Relaxed structures: P21/m Nb2Se3(10-1) on F-43m CdSe(110)

3 cells of Nb2Se3(10-1) on 4 of CdSe(110), with [111] along [1-1-1]; the film is strained by +2.2% and +0.1% in the plane and −0.6% along its normal. The learned potential PET-MAD placed the film on the substrate, for up to three pairs of terminations. DFT then relaxed up to 6 Å on each side of the interface, with the rest of the substrate held and the rest of the film rigid, and the same atoms of each slab alone.

The interface (44 Cd, 24 Nb and 80 Se atoms), relaxed in r2SCAN+rVV10:
148
Lattice="8.6421 6.1109 0 -8.6421 6.1109 0 0 0 48" pbc="T T F"
Se -2.155 1.693 7.013
Se 2.166 1.693 7.013
Se -2.155 7.804 7.013
Se 2.166 7.804 7.013
Cd 0.005 0.479 7.745
Cd -4.316 6.59 7.745
Cd 0.005 6.59 7.745
Cd 4.326 6.59 7.745
Cd -2.156 3.071 9.238
Cd 2.165 3.071 9.238
Cd -2.156 9.182 9.238
Cd 2.165 9.182 9.238
Se -4.318 4.598 9.407
Se 0.004 4.598 9.407
Se 4.325 4.598 9.407
Se 0.003 10.708 9.407
Se -2.156 1.574 11.475
Se 2.165 1.574 11.475
Se -2.156 7.685 11.475
Se 2.165 7.685 11.475
Cd 0.005 0.041 11.564
Cd -4.316 6.152 11.564
Cd 0.005 6.152 11.564
Cd 4.326 6.152 11.564
Cd -2.16 3.055 13.669
Cd 2.16 3.055 13.669
Se -4.321 4.583 13.669
Se 0 4.583 13.669
Se 4.321 4.583 13.669
Cd -2.16 9.166 13.669
Cd 2.16 9.166 13.669
Se 0 10.694 13.669
Cd 0 0 15.83
Se -2.161 1.528 15.83
Se 2.161 1.528 15.83
Cd -4.321 6.111 15.83
Cd 0 6.111 15.83
Cd 4.321 6.111 15.83
Se -2.16 7.639 15.83
Se 2.16 7.639 15.83
Cd -2.16 3.055 17.99
Cd 2.16 3.055 17.99
Se -4.321 4.583 17.99
Se 0 4.583 17.99
Se 4.321 4.583 17.99
Cd -2.16 9.166 17.99
Cd 2.16 9.166 17.99
Se 0 10.694 17.99
Cd 0 0 20.151
Se -2.16 1.528 20.151
Se 2.16 1.528 20.151
Cd -4.321 6.111 20.151
Cd 0 6.111 20.151
Cd 4.321 6.111 20.151
Se -2.16 7.639 20.151
Se 2.16 7.639 20.151
Cd -2.16 3.055 22.312
Cd 2.16 3.055 22.312
Se -4.321 4.583 22.312
Se 0 4.583 22.312
Se 4.321 4.583 22.312
Cd -2.16 9.166 22.312
Cd 2.16 9.166 22.312
Se 0 10.694 22.312
Cd 0 6.117 24.443
Cd -4.35 6.222 24.373
Se 2.171 7.613 24.428
Se 6.471 7.576 24.398
Cd 4.305 6.048 24.513
Cd -8.601 6.118 24.466
Se -2.144 7.677 24.493
Se 2.142 1.627 24.581
Cd -2.186 3.066 26.478
Se -4.35 4.587 26.457
Se 0.018 4.553 26.584
Cd 2.15 9.162 26.564
Se -0.015 10.694 26.634
Se 4.321 4.604 26.74
Cd -2.184 9.154 26.72
Cd 2.182 3.058 26.892
Cd -4.343 6.383 28.293
Cd -0.004 6.528 28.264
Cd -0.035 0.343 28.454
Cd 4.393 6.462 28.626
Se -2.118 1.814 28.724
Se 2.165 7.809 28.777
Se -2.211 7.689 28.894
Se 2.188 1.546 29.114
Se 4.936 5.444 31.439
Se -6.165 4.968 31.531
Se -0.897 9.58 31.501
Se -0.449 0.906 31.605
Se -3.377 2.977 31.671
Se 1.988 7.371 31.844
Se 1.689 3.942 31.924
Se -4.035 8.017 31.949
Se -1.185 5.996 31.966
Nb -6.534 7.542 32.302
Nb -0.823 3.471 32.387
Nb -3.672 5.503 32.411
Nb 6.016 6.93 33.209
Nb 2.976 9.177 33.24
Nb 0.355 11.031 33.175
Nb 0.038 8.091 33.32
Nb -2.823 10.001 33.334
Nb 3.281 5.655 33.375
Nb 1.219 3.271 34.414
Nb -4.558 7.356 34.427
Nb -1.655 5.314 34.461
Se -7.054 6.854 34.721
Se -1.293 2.772 34.769
Se -4.178 4.834 34.793
Se 7.106 5.426 34.919
Se 4.166 7.487 34.889
Se 1.241 9.536 35.025
Se 3.812 3.838 35.15
Se 0.926 5.881 35.094
Se -1.966 7.95 35.114
Se 1.149 3.167 37.423
Se -1.732 5.204 37.423
Se -4.612 7.241 37.423
Se -2.113 1.615 37.587
Se -4.994 3.652 37.587
Se -7.875 5.689 37.587
Se 3.386 6.335 37.761
Se 0.505 8.373 37.761
Se -2.376 10.409 37.761
Nb 3.745 3.787 38.049
Nb 0.865 5.824 38.049
Nb -2.016 7.861 38.049
Nb -1.008 3.169 39.236
Nb -3.889 5.206 39.236
Nb -6.769 7.243 39.236
Nb 7.665 6.284 39.357
Nb 4.784 8.321 39.357
Nb 1.904 10.358 39.357
Nb 2.902 5.655 40.097
Nb 0.021 7.692 40.097
Nb -2.86 9.729 40.097
Se 3.295 3.152 40.563
Se 0.414 5.189 40.563
Se -2.467 7.226 40.563
Se 5.414 6.147 40.901
Se 2.533 8.184 40.901
Se -0.347 10.221 40.901
Se 0.122 1.714 41.043
Se -2.759 3.751 41.043
Se -5.64 5.788 41.043

The strained slab of P21/m Nb2Se3(10-1) alone (24 Nb and 36 Se atoms), relaxed in r2SCAN+rVV10:
60
Lattice="8.6421 6.1109 0 -8.6421 6.1109 0 0 0 23.04" pbc="T T F"
Se 4.932 5.453 6.731
Se -6.17 5.019 6.801
Se -0.428 0.92 6.867
Se -3.316 2.976 6.868
Se 2.07 7.38 6.873
Se -0.939 9.492 6.887
Se 1.692 3.913 7.238
Se -1.158 5.963 7.238
Se -4.077 8.007 7.23
Nb -0.812 3.437 7.68
Nb -3.651 5.497 7.684
Nb -6.571 7.527 7.693
Nb 2.988 9.143 8.426
Nb 0.414 10.968 8.432
Nb 5.986 6.942 8.489
Nb 0.239 7.961 8.543
Nb 3.248 5.683 8.643
Nb -2.936 10.056 8.64
Nb 1.22 3.24 9.738
Nb -1.666 5.316 9.735
Nb -4.548 7.342 9.738
Se -1.305 2.768 10.056
Se -4.18 4.813 10.054
Se -7.051 6.819 10.067
Se 7.124 5.404 10.153
Se 4.148 7.507 10.152
Se 1.297 9.484 10.266
Se 0.924 5.882 10.358
Se -1.966 7.935 10.366
Se 3.791 3.843 10.451
Se 1.145 3.165 12.702
Se -1.735 5.202 12.702
Se -4.616 7.239 12.702
Se -2.117 1.613 12.865
Se -4.998 3.65 12.865
Se -7.878 5.687 12.865
Se 3.382 6.334 13.039
Se 0.501 8.371 13.039
Se -2.379 10.408 13.039
Nb 3.742 3.785 13.328
Nb 0.861 5.822 13.328
Nb -2.02 7.859 13.328
Nb -1.012 3.167 14.515
Nb -3.892 5.204 14.515
Nb -6.773 7.241 14.515
Nb 7.662 6.282 14.635
Nb 4.781 8.319 14.635
Nb 1.9 10.356 14.635
Nb 2.898 5.653 15.376
Nb 0.017 7.69 15.376
Nb -2.864 9.727 15.376
Se 3.291 3.15 15.841
Se 0.41 5.187 15.841
Se -2.471 7.224 15.841
Se 5.41 6.146 16.179
Se 2.53 8.182 16.179
Se -0.351 10.219 16.179
Se 0.118 1.712 16.321
Se -2.763 3.749 16.321
Se -5.644 5.786 16.321
